Relaxed surfaces of Ti3O4F (C2/m)

Miller indices refer to the conventional cell with roughly a = 9.9 Å, b = 3.9 Å, c = 9.5 Å, beta = 91.3°. A slab's termination, or an adsorbate's site, needn't be the most stable one. Unless it was free, the lattice is the bulk crystal's, which may come from another functional.

A (111) slab (8 F, 32 O and 24 Ti atoms), relaxed in r2SCAN:
64
Lattice="5.3634 0 0 1.4497 9.9857 0 0 0 28.6844" pbc="T T F"
O 4.014 3.301 6.565
Ti 3.074 2.259 7.765
O 1.299 3.01 7.929
Ti 5.065 3.933 7.956
F 4.345 0.724 8.222
O 5.876 5.544 8.588
Ti 2.035 4.37 9.246
O 3.888 3.3 9.354
O 4.839 8.195 9.49
O 2.833 6.075 9.73
F 2.468 1.005 9.942
Ti 6.371 6.957 9.866
Ti 5.767 9.844 10.032
O 2.047 8.628 10.424
O 1.535 3.551 10.806
Ti 3.584 7.404 10.763
O 4.946 1.404 11.247
Ti 3.366 2.744 11.198
O 5.403 6.462 11.308
Ti 1.218 0.373 11.44
F 4.543 9.182 11.851
O 4.193 4.056 12.14
Ti 0.536 2.998 12.403
O 2.24 1.763 12.608
O 3.247 6.936 12.703
Ti 4.938 5.649 13.056
O 1.271 4.605 13.323
F 2.435 9.531 13.369
Ti 4.316 8.4 13.747
O 5.464 2.11 14.05
O 5.936 7.272 13.984
Ti 2.084 5.999 14.143
Ti 1.952 1.397 14.541
O 3.936 5.287 14.635
O 3.463 0.125 14.7
Ti 6.533 8.982 14.937
F 3.05 7.851 15.315
O 2.765 2.791 15.361
Ti 4.462 1.747 15.628
O 0.79 0.461 15.982
O 1.796 5.634 16.076
Ti 3.5 4.398 16.282
O 5.206 3.34 16.545
F 6.306 8.2 16.834
Ti 2.818 7.023 17.245
O 3.997 0.934 17.376
O 4.454 5.993 17.438
Ti 6.034 4.652 17.487
O 2.501 3.845 17.878
Ti 1.902 9.978 17.921
O 3.439 8.754 18.261
F 1.568 6.392 18.743
Ti 5.082 7.538 18.653
Ti 3.029 0.439 18.819
O 1.203 1.321 18.954
O 6.01 9.187 19.194
O 5.511 4.097 19.331
Ti 2.001 3.026 19.438
O 3.523 1.852 20.097
F 5.054 6.672 20.462
Ti 4.335 3.464 20.728
O 2.737 4.387 20.755
Ti 0.962 5.138 20.92
O 5.385 4.095 22.12

A (20-1) slab (12 F, 48 O and 36 Ti atoms), relaxed in r2SCAN:
96
Lattice="7.7233 0 0 -1.9257 10.6076 0 0 0 26.2311" pbc="T T F"
F 1.931 1.298 7.297
F 5.793 1.298 7.297
O 1.938 5.394 7.336
O 5.799 5.394 7.336
O 0.007 3.035 7.672
O 3.869 3.035 7.672
Ti 1.915 7.3 7.742
Ti 5.776 7.3 7.742
O 1.923 9.551 7.677
O 5.785 9.551 7.677
Ti -0.002 0.901 7.842
Ti 3.86 0.901 7.842
Ti 1.934 3.68 7.753
Ti 5.796 3.681 7.753
O -0.001 7.387 7.957
O 3.86 7.387 7.957
Ti 1.942 9.594 9.53
Ti 5.803 9.594 9.53
O 1.921 3.179 9.655
O 5.782 3.179 9.655
O 1.935 7.521 9.744
O 5.797 7.521 9.744
Ti -0.018 3.13 9.783
Ti 3.843 3.13 9.783
O 0.001 1.031 9.877
O 3.863 1.031 9.877
Ti 0.001 6.931 9.946
Ti 3.863 6.931 9.946
O -0.005 5.137 9.98
O 3.857 5.137 9.98
F 0.01 9.356 10.123
F 3.872 9.356 10.123
F 1.939 9.467 11.793
F 5.801 9.467 11.793
Ti -0.005 1.273 11.86
Ti 3.857 1.273 11.86
O 0.01 3.057 11.855
O 3.872 3.057 11.855
O 0.009 7.193 11.934
O 3.871 7.193 11.934
Ti 0.016 5.031 12.007
Ti 3.878 5.031 12.007
O 1.929 0.701 12.101
O 5.791 0.701 12.101
Ti 0.009 9.222 12.339
Ti 3.871 9.222 12.339
O 1.943 5.045 12.408
O 5.804 5.045 12.408
O -0.002 0.78 13.823
O 3.86 0.78 13.823
Ti 0.006 7.211 13.892
Ti 3.867 7.211 13.892
O 0.012 5.124 14.131
O 3.873 5.124 14.131
Ti 1.924 0.795 14.224
Ti 5.786 0.795 14.224
O 0.006 9.24 14.297
O 3.867 9.24 14.297
O 1.931 2.769 14.376
O 5.792 2.769 14.376
Ti 1.945 4.553 14.371
Ti 5.807 4.553 14.371
F 1.938 6.966 14.438
F 5.799 6.966 14.438
F 0.005 7.077 16.108
F 3.867 7.077 16.108
O 1.945 0.689 16.251
O 5.807 0.689 16.251
Ti 0.014 9.503 16.285
Ti 3.875 9.503 16.285
Ti 1.959 2.696 16.448
Ti 5.821 2.696 16.448
O 1.939 4.795 16.354
O 5.801 4.795 16.354
O 1.941 8.913 16.487
O 5.803 8.913 16.487
O 0.02 2.647 16.576
O 3.882 2.647 16.576
Ti 1.935 6.84 16.701
Ti 5.797 6.84 16.701
O 0.016 9.047 18.274
O 3.878 9.047 18.274
Ti 1.943 4.925 18.389
Ti 5.804 4.925 18.389
Ti 0.007 2.145 18.478
Ti 3.868 2.145 18.478
Ti 1.962 9.133 18.489
Ti 5.824 9.133 18.489
O 1.934 2.791 18.559
O 5.795 2.791 18.559
O 1.954 6.883 18.554
O 5.815 6.883 18.554
O 0.003 0.432 18.895
O 3.865 0.432 18.895
F 0.009 4.528 18.934
F 3.871 4.528 18.934

A (001) slab (8 F, 32 O and 24 Ti atoms), relaxed in r2SCAN:
64
Lattice="5.3634 0 0 2.5864 7.2068 0 0 0 32.4115" pbc="T T F"
O 2.835 3.169 7.441
O 6.809 6.772 7.441
O 5.505 2.132 8.225
O 4.117 5.736 8.225
Ti 0.415 0.17 8.424
Ti 4.39 3.773 8.424
Ti 1.898 2.809 8.854
Ti 5.873 6.412 8.854
O 2.185 0.851 9.3
O 6.159 4.454 9.3
O 3.398 3.389 10.07
O 7.373 6.992 10.07
Ti 1.084 0.428 11.042
Ti 5.059 4.031 11.043
F 0.933 2.439 11.063
F 4.908 6.043 11.063
F 2.943 1.143 12.008
Ti 2.85 3.177 12.047
F 6.917 4.747 12.009
Ti 6.825 6.781 12.047
O 0.478 0.192 13.003
O 4.452 3.796 13.003
O 1.751 2.756 13.77
O 5.726 6.359 13.77
Ti 1.998 0.781 14.183
Ti 5.973 4.384 14.183
O 3.837 1.49 14.681
O 2.449 5.093 14.683
Ti 3.43 3.399 14.879
Ti 7.405 7.003 14.879
O 1.157 0.462 15.748
O 5.132 4.064 15.748
O 2.635 3.095 16.663
O 6.61 6.699 16.664
Ti 0.362 0.157 17.532
Ti 4.336 3.761 17.532
O 5.318 2.067 17.73
O 3.929 5.67 17.729
Ti 1.794 2.776 18.229
Ti 5.768 6.38 18.229
O 2.04 0.801 18.641
O 6.015 4.404 18.641
O 3.314 3.365 19.408
O 7.289 6.967 19.408
Ti 0.942 0.379 20.364
F 6.212 2.413 20.403
Ti 4.917 3.983 20.364
F 4.824 6.017 20.403
F 2.858 1.117 21.348
F 6.833 4.721 21.348
Ti 2.708 3.129 21.369
Ti 6.682 6.732 21.369
O 0.394 0.168 22.341
O 4.369 3.772 22.341
O 1.607 2.706 23.111
O 5.582 6.31 23.111
Ti 1.893 0.748 23.557
Ti 5.868 4.351 23.557
Ti 3.377 3.387 23.987
Ti 7.351 6.99 23.987
O 3.65 1.425 24.187
O 2.261 5.028 24.187
O 0.957 0.388 24.971
O 4.932 3.992 24.971

A (010) slab (24 F, 96 O and 72 Ti atoms), relaxed in r2SCAN:
192
Lattice="13.7218 0 0 0.9724 13.5954 0 0 0 24.3613" pbc="T T F"
Ti 6.227 6.33 7.039
Ti 13.574 13.128 7.039
Ti 1.241 0.483 7.123
O 8.055 5.263 7.113
Ti 8.588 7.28 7.123
O 1.68 12.06 7.113
O 13 1.497 7.157
F 1.865 2.514 7.235
O 9.294 2.862 7.215
O 11.684 3.83 7.164
F 5.599 4.285 7.162
O 6.625 8.294 7.157
F 9.212 9.311 7.235
O 2.919 9.66 7.215
O 5.31 10.627 7.164
F 12.946 11.083 7.162
O 10.7 0.134 7.348
O 4.325 6.932 7.348
O 6.591 1.754 7.39
Ti 13.565 3.483 7.43
O 0.757 5.051 7.403
O 10.474 6.609 7.426
O 13.938 8.551 7.39
Ti 7.191 10.28 7.43
O 8.105 11.848 7.403
O 4.099 13.407 7.426
Ti 7.484 3.34 7.499
Ti 1.11 10.137 7.499
Ti 11.018 1.999 7.569
Ti 9.978 4.717 7.627
Ti 4.643 8.797 7.569
Ti 3.604 11.515 7.627
Ti 2.41 2.962 9.143
Ti 4.895 3.893 9.108
Ti 9.757 9.759 9.143
Ti 12.242 10.69 9.108
Ti 9.93 0.042 9.211
Ti 3.818 0.05 9.242
F 1.556 0.907 9.231
Ti 6.294 1.3 9.17
O 4.247 1.956 9.177
O 3.067 4.785 9.176
Ti 0.993 5.464 9.195
F 5.724 5.885 9.235
Ti 3.555 6.84 9.211
Ti 11.165 6.848 9.242
F 8.903 7.705 9.231
Ti 13.641 8.098 9.17
O 11.595 8.754 9.177
O 10.414 11.583 9.176
Ti 8.34 12.262 9.195
F 13.071 12.683 9.235
O 8.16 0.496 9.289
O 0.375 3.397 9.34
O 6.968 3.392 9.299
O 12.879 6.249 9.294
O 1.786 7.294 9.289
O 7.722 10.195 9.34
O 14.315 10.189 9.299
O 6.504 13.047 9.294
O 10.95 1.815 9.357
O 10.138 5 9.385
O 4.575 8.613 9.357
O 3.763 11.797 9.385
O 6.405 1.669 11.137
F 5.287 4.223 11.147
O 13.752 8.467 11.137
F 12.634 11.02 11.147
O 10.527 0.018 11.2
Ti 1.206 0.425 11.2
O 13.117 1.426 11.234
F 2.098 2.497 11.174
Ti 13.538 3.359 11.243
O 0.899 5.067 11.18
O 7.96 5.361 11.233
Ti 6.142 6.283 11.2
O 4.152 6.816 11.2
O 10.592 6.761 11.203
Ti 8.553 7.223 11.2
O 6.742 8.224 11.234
F 9.445 9.295 11.174
Ti 7.164 10.157 11.243
O 8.246 11.865 11.18
O 1.585 12.159 11.233
Ti 13.489 13.081 11.2
O 4.218 13.558 11.203
O 9.263 2.833 11.286
Ti 7.529 3.353 11.269
O 11.829 3.929 11.271
O 2.888 9.631 11.286
Ti 1.154 10.15 11.269
O 5.454 10.727 11.271
Ti 11.109 2.035 11.372
Ti 10.003 4.696 11.363
Ti 4.734 8.832 11.372
Ti 3.629 11.494 11.363
Ti 6.288 1.355 12.989
Ti 1.019 5.492 12.998
Ti 13.635 8.153 12.989
Ti 8.366 12.289 12.998
Ti 3.859 0.031 13.119
Ti 9.869 0.037 13.093
O 8.135 0.557 13.075
O 4.281 1.964 13.128
O 3.063 4.827 13.129
O 12.915 6.259 13.09
Ti 3.494 6.835 13.093
Ti 11.206 6.829 13.119
O 1.76 7.355 13.075
O 11.628 8.761 13.128
O 10.41 11.625 13.129
O 6.541 13.057 13.09
F 1.577 0.893 13.188
O 10.993 1.721 13.225
Ti 2.469 2.965 13.162
O 0.43 3.427 13.159
O 6.87 3.372 13.161
Ti 4.88 3.905 13.162
O 10.124 5.121 13.181
F 5.736 5.965 13.214
F 8.924 7.691 13.188
O 4.618 8.519 13.225
Ti 9.817 9.763 13.162
O 7.778 10.225 13.159
O 14.217 10.169 13.161
Ti 12.228 10.703 13.162
O 3.749 11.918 13.181
F 13.083 12.763 13.214
O 6.447 1.575 15.005
O 0.885 5.188 14.976
O 10.648 6.791 15.022
O 13.795 8.372 15.005
O 8.232 11.986 14.976
O 4.273 13.588 15.022
F 2.12 2.483 15.13
O 9.237 2.894 15.073
Ti 13.579 3.34 15.12
O 11.865 3.938 15.067
F 5.298 4.303 15.126
O 4.055 6.796 15.062
F 9.467 9.281 15.13
O 2.862 9.691 15.073
Ti 7.204 10.138 15.12
O 5.491 10.736 15.067
F 12.645 11.1 15.126
O 11.402 13.594 15.062
Ti 1.266 0.429 15.218
O 13.15 1.434 15.184
Ti 11.103 2.09 15.191
Ti 7.468 3.348 15.151
Ti 10.03 4.724 15.167
O 7.956 5.403 15.185
Ti 8.613 7.226 15.218
O 6.775 8.232 15.184
Ti 4.729 8.887 15.191
Ti 1.093 10.146 15.151
Ti 3.655 11.521 15.167
O 1.581 12.2 15.185
Ti 6.128 6.295 15.254
Ti 13.475 13.093 15.254
Ti 1.044 5.471 16.734
Ti 8.391 12.269 16.734
Ti 6.38 1.391 16.793
Ti 13.727 8.189 16.793
Ti 9.913 0.05 16.862
O 0.549 3.578 16.935
Ti 11.179 6.705 16.931
Ti 3.538 6.848 16.862
O 7.896 10.376 16.935
Ti 4.804 13.503 16.931
O 10.806 1.636 16.971
O 6.697 3.256 17.013
O 10.265 5.137 16.959
O 4.432 8.434 16.971
O 14.044 10.054 17.013
O 3.891 11.935 16.959
O 8.104 0.528 17.146
F 1.811 0.876 17.127
O 1.729 7.325 17.146
F 9.158 7.674 17.127
O 4.398 1.893 17.205
Ti 2.434 2.907 17.238
O 2.968 4.925 17.248
F 5.423 5.903 17.2
O 13.06 6.358 17.197
O 11.745 8.691 17.205
Ti 9.781 9.705 17.238
O 10.315 11.723 17.248
F 12.771 12.701 17.2
O 6.685 13.156 17.197
Ti 4.796 3.857 17.323
Ti 12.143 10.655 17.323

A (110) slab (12 F, 48 O and 36 Ti atoms), relaxed in r2SCAN:
96
Lattice="10.7302 0 0 -5.4208 9.319 0 0 0 24.9067" pbc="T T F"
O 1.684 6.164 7.394
O 7.045 6.158 7.395
F -2.801 8.791 7.624
F 2.567 8.792 7.625
Ti -2.089 6.633 8.113
Ti 3.28 6.637 8.114
O 3.406 2.244 8.19
O 8.771 2.246 8.19
Ti 4.359 0.497 8.316
Ti 9.724 0.5 8.316
O -1.032 5.062 8.336
O 4.332 5.062 8.336
O -0.398 7.87 8.53
O 4.969 7.871 8.534
O 0.639 1.503 8.896
O 6.003 1.498 8.896
Ti 0.635 5.965 8.928
Ti 6.002 5.956 8.933
Ti -0.455 3.294 9
Ti 4.912 3.295 8.999
Ti -4.154 8.785 9.122
Ti 1.212 8.78 9.121
O 1.342 4.17 9.327
O 6.71 4.17 9.333
Ti 2.146 2.571 9.637
Ti 7.508 2.567 9.639
O -3.131 7.079 9.744
O 2.239 7.077 9.745
F 3.077 0.399 9.979
F 8.44 0.4 9.978
O -1.423 3.174 10.502
O 3.943 3.176 10.501
O 0.105 6.179 10.896
O 5.47 6.178 10.898
F -4.432 8.885 11.214
F 0.935 8.882 11.214
O 1.796 2.207 11.599
O 7.161 2.206 11.601
Ti -3.467 6.692 11.661
Ti 1.898 6.692 11.662
Ti 2.857 0.459 12.034
Ti 8.222 0.458 12.034
O -2.652 5.114 11.986
O 2.712 5.113 11.987
O -1.942 7.829 12.245
O 3.424 7.829 12.245
Ti 3.436 3.299 12.438
Ti 8.803 3.3 12.437
Ti -0.91 5.997 12.468
Ti 4.454 5.996 12.469
O 4.469 1.467 12.662
O 9.833 1.467 12.662
O -0.186 4.183 12.92
O 5.178 4.182 12.921
Ti -0.331 8.837 12.873
Ti 5.034 8.838 12.873
Ti 0.628 2.604 13.245
Ti 5.994 2.604 13.245
O 0.731 7.089 13.307
O 6.096 7.09 13.306
F 1.592 0.414 13.693
F 6.958 0.412 13.693
O 2.422 3.117 14.011
O 7.787 3.118 14.009
O -1.417 6.12 14.405
O 3.949 6.122 14.404
F -0.55 8.897 14.928
F 4.817 8.896 14.928
O 0.288 2.219 15.161
O 5.658 2.217 15.162
Ti 0.381 6.725 15.269
Ti 5.749 6.73 15.267
O 1.185 5.126 15.58
O 6.547 5.126 15.574
Ti 1.314 0.516 15.785
Ti 6.68 0.511 15.785
Ti -2.386 6.001 15.908
Ti 2.981 6.002 15.906
Ti 1.891 3.331 15.979
Ti 7.255 3.34 15.974
O -3.477 7.798 16.01
O 1.887 7.793 16.011
O 2.925 1.426 16.377
O 8.287 1.425 16.373
O -1.806 4.234 16.571
O 3.558 4.234 16.571
Ti -1.832 8.799 16.591
Ti 3.532 8.796 16.591
O -0.879 7.052 16.716
O 4.486 7.05 16.717
Ti -0.754 2.66 16.792
Ti 4.615 2.663 16.794
F -0.041 0.504 17.282
F 5.328 0.505 17.282
O 0.842 3.132 17.513
O 6.212 3.138 17.512

A (111) slab (8 F, 32 O and 24 Ti atoms), relaxed in RPBE:
64
Lattice="5.413 0 0 1.2901 10.2093 0 0 0 28.8676" pbc="T T F"
O 3.998 3.335 6.544
Ti 3.096 2.375 7.802
O 1.325 3.139 7.878
Ti 5.114 4.072 7.913
F 4.338 0.76 8.204
O 5.881 5.712 8.578
Ti 2.016 4.494 9.269
O 3.911 3.414 9.357
O 4.756 8.429 9.51
O 2.743 6.241 9.816
Ti 6.277 7.164 9.862
F 2.453 1.011 9.977
Ti 5.722 10.066 10.039
O 1.923 8.828 10.479
O 1.517 3.64 10.821
Ti 3.589 7.528 10.815
Ti 3.375 2.792 11.215
O 4.973 1.449 11.269
O 5.374 6.626 11.367
Ti 1.181 0.367 11.458
F 4.446 9.384 11.968
O 4.166 4.14 12.186
Ti 0.511 3.086 12.459
O 2.188 1.798 12.649
O 3.184 7.064 12.843
Ti 4.823 5.755 13.111
O 1.172 4.73 13.396
F 2.18 9.709 13.406
Ti 4.249 8.594 13.875
O 5.432 2.183 14.112
O 5.847 7.424 14.089
Ti 2.005 6.118 14.246
Ti 1.874 1.453 14.622
O 3.445 0.146 14.779
O 3.86 5.388 14.755
Ti 6.332 9.186 14.993
O 2.706 2.841 15.472
F 2.988 8.071 15.461
Ti 4.468 1.816 15.757
O 0.695 0.506 16.025
O 1.691 5.773 16.219
Ti 3.367 4.484 16.409
O 5.126 3.431 16.682
F 6.135 8.396 16.9
Ti 2.698 7.203 17.41
O 3.917 0.944 17.501
O 4.318 6.121 17.599
Ti 5.916 4.779 17.653
O 2.362 3.93 18.047
Ti 0.29 0.043 18.053
O 3.245 8.952 18.389
Ti 4.86 7.714 18.828
F 1.426 6.559 18.891
Ti 3.015 0.406 19.006
O 1.135 1.329 19.051
O 5.825 9.351 19.357
O 5.381 4.156 19.511
Ti 1.863 3.077 19.599
O 3.411 1.859 20.289
F 4.953 6.81 20.663
Ti 4.177 3.498 20.955
O 2.553 4.432 20.99
Ti 0.783 5.196 21.066
O 5.294 4.235 22.324

A (111) slab with H added as an adsorbate (16 F, 1 H, 64 O and 48 Ti atoms, net moment 0.5 μB), relaxed in RPBE with the first 64 atoms held:
129
Lattice="-10.8261 0 0 4.1229 -10.2093 0 0 0 28.8676" pbc="T T F"
O -2.705 -6.874 5.294
O 2.708 -6.874 5.294
Ti -3.607 -7.835 6.552
Ti 1.806 -7.835 6.552
O -5.378 -7.071 6.628
O 0.035 -7.071 6.628
Ti -7.002 -6.137 6.663
Ti -1.589 -6.137 6.663
F -2.365 -9.449 6.954
F 3.048 -9.449 6.954
O -6.235 -4.497 7.328
O -0.822 -4.497 7.328
Ti -4.687 -5.716 8.019
Ti 0.726 -5.716 8.019
O -2.792 -6.795 8.107
O 2.621 -6.795 8.107
O -7.36 -1.78 8.26
O -1.947 -1.78 8.26
O -3.96 -3.968 8.566
O 1.453 -3.968 8.566
Ti -5.839 -3.045 8.612
Ti -0.426 -3.045 8.612
F -4.25 -9.198 8.727
F 1.163 -9.198 8.727
Ti -6.395 -0.143 8.789
Ti -0.982 -0.143 8.789
O -10.193 -1.382 9.229
O -4.78 -1.382 9.229
O -5.186 -6.569 9.571
O 0.227 -6.569 9.571
Ti -8.527 -2.682 9.565
Ti -3.114 -2.682 9.565
O -7.143 -8.76 10.019
O -1.73 -8.76 10.019
Ti -3.328 -7.417 9.965
Ti 2.085 -7.417 9.965
O -6.742 -3.583 10.117
O -1.329 -3.583 10.117
Ti -5.523 -9.842 10.208
Ti -0.11 -9.842 10.208
F -7.67 -0.825 10.718
F -2.257 -0.825 10.718
O -7.95 -6.07 10.936
O -2.537 -6.07 10.936
Ti -6.192 -7.123 11.209
Ti -0.779 -7.123 11.209
O -4.515 -8.412 11.399
O 0.898 -8.412 11.399
O -8.933 -3.145 11.593
O -3.519 -3.145 11.593
Ti -7.293 -4.454 11.861
Ti -1.88 -4.454 11.861
O -5.531 -5.479 12.146
O -0.118 -5.479 12.146
F -9.936 -0.5 12.156
F -4.523 -0.5 12.156
Ti -7.867 -1.615 12.625
Ti -2.454 -1.615 12.625
O -6.269 -2.785 12.839
O -0.856 -2.785 12.839
O -6.684 -8.027 12.862
O -1.271 -8.027 12.862
Ti -4.698 -4.092 12.996
Ti 0.715 -4.092 12.996
Ti -4.826 -8.751 13.373
Ti 0.589 -8.775 13.364
O -3.261 -10.055 13.531
O 2.154 -10.07 13.514
O -8.261 -4.83 13.494
O -2.85 -4.815 13.537
Ti -5.79 -1.025 13.744
Ti -0.366 -1.02 13.726
O -3.998 -7.362 14.243
O 1.383 -7.357 14.218
F -9.119 -2.135 14.207
F -3.725 -2.131 14.228
Ti -2.24 -8.364 14.492
Ti 3.151 -8.382 14.485
O -6.014 -9.697 14.742
O -0.599 -9.708 14.795
O -5.005 -4.438 14.983
O 0.412 -4.442 14.984
Ti 2.046 -5.747 15.125
Ti -3.328 -5.739 15.206
O -7.011 -6.765 15.412
O -1.575 -6.764 15.467
F -0.524 -1.792 15.605
F -6.022 -1.822 15.677
O 2.614 -9.27 16.216
O -2.752 -9.217 16.248
Ti -9.408 -2.951 16.157
Ti -3.972 -3.03 16.171
O -7.789 -4.069 16.27
Ti -6.229 -5.412 16.367
Ti -0.759 -5.415 16.429
O -2.372 -4.072 16.437
Ti -6.429 -10.154 16.744
Ti -0.933 -10.175 16.801
O -4.419 -6.226 16.838
O 1.118 -6.24 16.831
O -8.866 -1.179 17.07
O -3.474 -1.271 17.173
Ti -7.302 -2.409 17.4
O -5.55 -8.838 17.623
F 0.194 -3.604 17.618
Ti -3.676 -9.688 17.729
O -0.116 -8.821 17.743
F -5.309 -3.563 17.653
Ti -1.829 -2.499 17.742
Ti 1.734 -9.773 17.751
O -0.86 -0.851 18.081
O -6.315 -0.744 18.077
O -6.786 -5.959 18.206
Ti 0.678 -7.156 18.361
O -1.192 -6.011 18.368
Ti -4.959 -7.133 18.458
O 2.18 -8.352 19.001
O -3.312 -8.245 18.999
F -7.378 -3.246 19.17
Ti -5.949 -4.777 19.635
F -1.506 -3.4 19.589
Ti -2.599 -6.574 19.673
O -4.189 -5.602 19.681
Ti -7.702 -6.771 19.762
H -6.119 -7.743 19.937
O 1.235 -5.982 19.907
Ti -0.432 -5.102 20.007
O -6.916 -5.447 20.966
O -1.525 -6.061 21.136

A (111) slab (16 F, 64 O and 48 Ti atoms, net moment 0.4 μB), relaxed in RPBE with the first 64 atoms held:
128
Lattice="-10.8261 0 0 4.1229 -10.2093 0 0 0 28.8676" pbc="T T F"
O -2.705 -6.874 5.294
O 2.708 -6.874 5.294
Ti -3.607 -7.835 6.552
Ti 1.806 -7.835 6.552
O -5.378 -7.071 6.628
O 0.035 -7.071 6.628
Ti -7.002 -6.137 6.663
Ti -1.589 -6.137 6.663
F -2.365 -9.449 6.954
F 3.048 -9.449 6.954
O -6.235 -4.497 7.328
O -0.822 -4.497 7.328
Ti -4.687 -5.716 8.019
Ti 0.726 -5.716 8.019
O -2.792 -6.795 8.107
O 2.621 -6.795 8.107
O -7.36 -1.78 8.26
O -1.947 -1.78 8.26
O -3.96 -3.968 8.566
O 1.453 -3.968 8.566
Ti -5.839 -3.045 8.612
Ti -0.426 -3.045 8.612
F -4.25 -9.198 8.727
F 1.163 -9.198 8.727
Ti -6.395 -0.143 8.789
Ti -0.982 -0.143 8.789
O -10.193 -1.382 9.229
O -4.78 -1.382 9.229
O -5.186 -6.569 9.571
O 0.227 -6.569 9.571
Ti -8.527 -2.682 9.565
Ti -3.114 -2.682 9.565
O -7.143 -8.76 10.019
O -1.73 -8.76 10.019
Ti -3.328 -7.417 9.965
Ti 2.085 -7.417 9.965
O -6.742 -3.583 10.117
O -1.329 -3.583 10.117
Ti -5.523 -9.842 10.208
Ti -0.11 -9.842 10.208
F -7.67 -0.825 10.718
F -2.257 -0.825 10.718
O -7.95 -6.07 10.936
O -2.537 -6.07 10.936
Ti -6.192 -7.123 11.209
Ti -0.779 -7.123 11.209
O -4.515 -8.412 11.399
O 0.898 -8.412 11.399
O -8.933 -3.145 11.593
O -3.519 -3.145 11.593
Ti -7.293 -4.454 11.861
Ti -1.88 -4.454 11.861
O -5.531 -5.479 12.146
O -0.118 -5.479 12.146
F -9.936 -0.5 12.156
F -4.523 -0.5 12.156
Ti -7.867 -1.615 12.625
Ti -2.454 -1.615 12.625
O -6.269 -2.785 12.839
O -0.856 -2.785 12.839
O -6.684 -8.027 12.862
O -1.271 -8.027 12.862
Ti -4.698 -4.092 12.996
Ti 0.715 -4.092 12.996
Ti -4.83 -8.758 13.373
Ti 0.586 -8.776 13.363
O -3.264 -10.059 13.534
O 2.151 -10.072 13.525
O -8.267 -4.833 13.497
O -2.833 -4.811 13.511
Ti -5.793 -1.033 13.747
Ti -0.368 -1.026 13.743
O -3.995 -7.362 14.22
O 1.386 -7.366 14.217
F -9.12 -2.127 14.226
F -3.734 -2.139 14.214
Ti -2.244 -8.378 14.493
Ti 3.15 -8.397 14.486
O -6.019 -9.694 14.767
O -0.602 -9.715 14.8
O -5.009 -4.45 14.963
O 0.431 -4.427 14.985
Ti 2.052 -5.759 15.142
Ti -3.301 -5.727 15.144
O -7.001 -6.789 15.413
O -1.563 -6.775 15.443
F -6.019 -1.856 15.69
F -0.557 -1.785 15.655
Ti -9.383 -2.96 16.177
Ti -3.991 -3.033 16.154
O -2.76 -9.247 16.262
O 2.611 -9.247 16.25
Ti -6.212 -5.429 16.339
O -7.783 -4.107 16.325
Ti -0.769 -5.427 16.417
O -2.364 -4.068 16.361
Ti -0.924 -10.181 16.795
Ti -6.439 -10.117 16.802
O -4.331 -6.261 16.784
O 1.077 -6.257 16.812
O -8.866 -1.196 17.112
O -3.467 -1.262 17.155
Ti -7.292 -2.441 17.44
F 0.177 -3.595 17.635
Ti -1.81 -2.47 17.609
F -5.28 -3.681 17.668
Ti -3.653 -9.766 17.752
Ti 1.704 -9.785 17.758
O -5.535 -8.856 17.765
O -0.161 -8.841 17.796
O -6.287 -0.79 18.096
O -0.867 -0.83 18.116
Ti -4.805 -7.084 18.332
O -6.689 -6.128 18.311
O -1.292 -5.973 18.278
Ti 0.56 -7.112 18.377
O -3.305 -8.321 19.039
O 2.124 -8.342 19.061
F -7.261 -3.355 19.243
F -1.698 -3.341 19.464
Ti -5.872 -4.888 19.633
Ti -7.993 -6.724 19.725
Ti -2.514 -6.667 19.71
O -4.11 -5.683 19.667
O 1.176 -5.826 19.872
Ti -0.55 -5.006 19.925
O -6.736 -5.747 20.907
O -1.527 -5.936 21.161
